Relaxed surfaces of MgTe (Pm-3n)

Miller indices refer to the conventional cell with roughly a = 7.9 Å. A slab's termination, or an adsorbate's site, needn't be the most stable one. Unless it was free, the lattice is the bulk crystal's, which may come from another functional.

A (111) slab (18 Mg and 18 Te atoms), relaxed in r2SCAN+rVV10:
36
Lattice="11.2061 0 0 5.6031 9.7048 0 0 0 25.7572" pbc="T T F"
Te 12.419 2.593 7.069
Te 7.242 7.358 7.069
Te 13.957 9.459 7.069
Mg 2.303 0.179 7.726
Mg 9.899 1.905 7.726
Mg 4.606 7.62 7.726
Mg 6.992 0.638 9.347
Mg 2.66 3.33 9.347
Mg 7.157 5.736 9.347
Te 4.178 0.963 9.564
Te 8.283 3.137 9.564
Te 4.348 5.605 9.564
Te 12.554 4.078 11.698
Te 8.461 6.498 11.698
Te 12.603 8.833 11.698
Mg 9.756 4.024 11.786
Mg 14.05 6.437 11.786
Mg 9.813 8.949 11.786
Mg 8.363 0.033 13.972
Mg 1.45 2.446 13.972
Mg 6.997 7.226 13.972
Te 9.858 2.392 14.059
Te 15.412 7.341 14.059
Te 8.348 9.677 14.059
Te 6.858 0.865 16.193
Te 2.923 3.333 16.193
Te 7.028 5.507 16.193
Mg 4.049 0.734 16.41
Mg 8.546 3.139 16.41
Mg 4.214 5.832 16.41
Mg 12.513 4.565 18.031
Mg 8.903 6.291 18.031
Mg 12.203 8.554 18.031
Te 9.993 3.877 18.688
Te 14.058 6.716 18.688
Te 9.567 8.817 18.688

A (110) slab (12 Mg and 12 Te atoms), relaxed in r2SCAN+rVV10:
24
Lattice="7.9239 0 0 0 11.2061 0 0 0 22.7246" pbc="T T F"
Te 0 1.333 6.881
Te 3.962 4.27 6.881
Mg 3.962 6.702 7.939
Mg 0 10.107 7.939
Mg 1.981 2.802 8.262
Mg 5.943 2.802 8.262
Te 1.981 8.405 8.852
Te 5.943 8.405 8.852
Te 3.962 1.366 9.743
Te 0 4.237 9.743
Mg 0 6.974 10.212
Mg 3.962 9.835 10.212
Mg 3.962 1.371 12.513
Mg 0 4.232 12.513
Te 0 6.969 12.981
Te 3.962 9.84 12.981
Te 1.981 2.802 13.872
Te 5.943 2.802 13.872
Mg 1.981 8.405 14.463
Mg 5.943 8.405 14.463
Mg 0 1.099 14.786
Mg 3.962 4.504 14.786
Te 3.962 6.936 15.844
Te 0 9.873 15.844

A (211) slab (24 Mg and 24 Te atoms), relaxed in r2SCAN+rVV10:
48
Lattice="11.2061 0 0 0 13.7247 0 0 0 25.6423" pbc="T T F"
Te 7.27 5.796 7.091
Te 3.936 12.658 7.091
Te 8.425 1.054 7.736
Te 2.782 7.916 7.736
Mg 4.662 5.997 7.862
Mg 6.544 12.859 7.862
Mg 3.162 1.026 8.555
Mg 8.044 7.889 8.555
Mg 7.244 3.429 8.658
Mg 3.962 10.292 8.658
Te 4.417 3.448 8.968
Te 6.789 10.31 8.968
Mg 9.691 1.099 10.203
Mg 1.515 7.961 10.203
Te 1.335 1.225 10.555
Te 9.871 8.088 10.555
Te 8.487 3.439 11.181
Te 2.719 10.301 11.181
Mg 2.851 3.44 11.302
Mg 8.355 10.302 11.302
Te 1.422 5.736 11.905
Te 9.784 12.598 11.905
Mg 9.829 5.72 12.09
Mg 1.377 12.582 12.09
Mg 6.98 3.43 13.553
Mg 4.226 10.292 13.553
Te 4.181 3.414 13.737
Te 7.026 10.276 13.737
Mg 2.752 5.71 14.341
Mg 8.454 12.572 14.341
Te 8.322 5.711 14.461
Te 2.884 12.573 14.461
Te 6.938 1.062 15.088
Te 4.268 7.924 15.088
Mg 4.088 1.188 15.44
Mg 7.118 8.051 15.44
Te 1.186 5.702 16.674
Te 10.02 12.565 16.674
Mg 9.565 5.721 16.984
Mg 1.641 12.583 16.984
Mg 8.765 1.261 17.087
Mg 2.441 8.123 17.087
Mg 0.941 3.153 17.78
Mg 10.265 10.015 17.78
Te 2.821 1.234 17.907
Te 8.385 8.096 17.907
Te 9.539 3.354 18.552
Te 1.667 10.216 18.552

A (221) slab (24 Mg and 24 Te atoms), relaxed in r2SCAN+rVV10 with the first 16 atoms held:
48
Lattice="11.2061 0 0 5.6031 16.8092 0 0 0 24.8852" pbc="T T F"
Mg 9.805 6.07 11.122
Te 12.607 6.07 11.122
Mg 7.004 14.475 11.122
Te 15.408 14.475 11.122
Te 8.405 12.14 11.782
Mg 14.008 12.14 11.782
Mg 4.202 1.401 12.443
Te 7.004 1.401 12.443
Te 4.202 9.805 12.443
Mg 7.004 9.805 12.443
Te 8.405 15.875 13.103
Mg 14.008 15.875 13.103
Te 9.805 5.136 13.763
Mg 12.607 5.136 13.763
Mg 9.805 13.541 13.763
Te 12.607 13.541 13.763
Te 1.192 3.447 7.074
Te 8.322 0.666 7.736
Mg 9.879 2.899 7.797
Te 4.167 7.175 8.237
Mg 2.281 1.312 8.36
Te 7.274 15.498 8.491
Mg 15.82 15.896 8.818
Mg 2.752 4.869 8.976
Mg 6.621 6.715 9.117
Te 8.275 4.535 9.332
Te 12.643 10.852 9.652
Mg 6.974 2.066 9.752
Te 4.19 2.559 9.871
Mg 13.977 8.461 10.337
Mg 10.114 10.547 10.358
Te 8.391 8.378 10.457
Te 2.815 2.829 14.428
Mg 1.092 0.659 14.528
Mg 8.435 2.746 14.548
Te 7.016 8.647 15.015
Mg 4.232 9.14 15.133
Te 9.769 0.354 15.233
Te 2.932 6.672 15.553
Mg 4.585 4.491 15.769
Mg 8.454 6.337 15.909
Mg 12.195 12.12 16.067
Te 9.535 12.518 16.395
Mg 8.925 9.894 16.525
Te 7.039 4.031 16.649
Mg 12.533 8.307 17.088
Te 14.09 10.54 17.149
Te 10.014 7.76 17.811
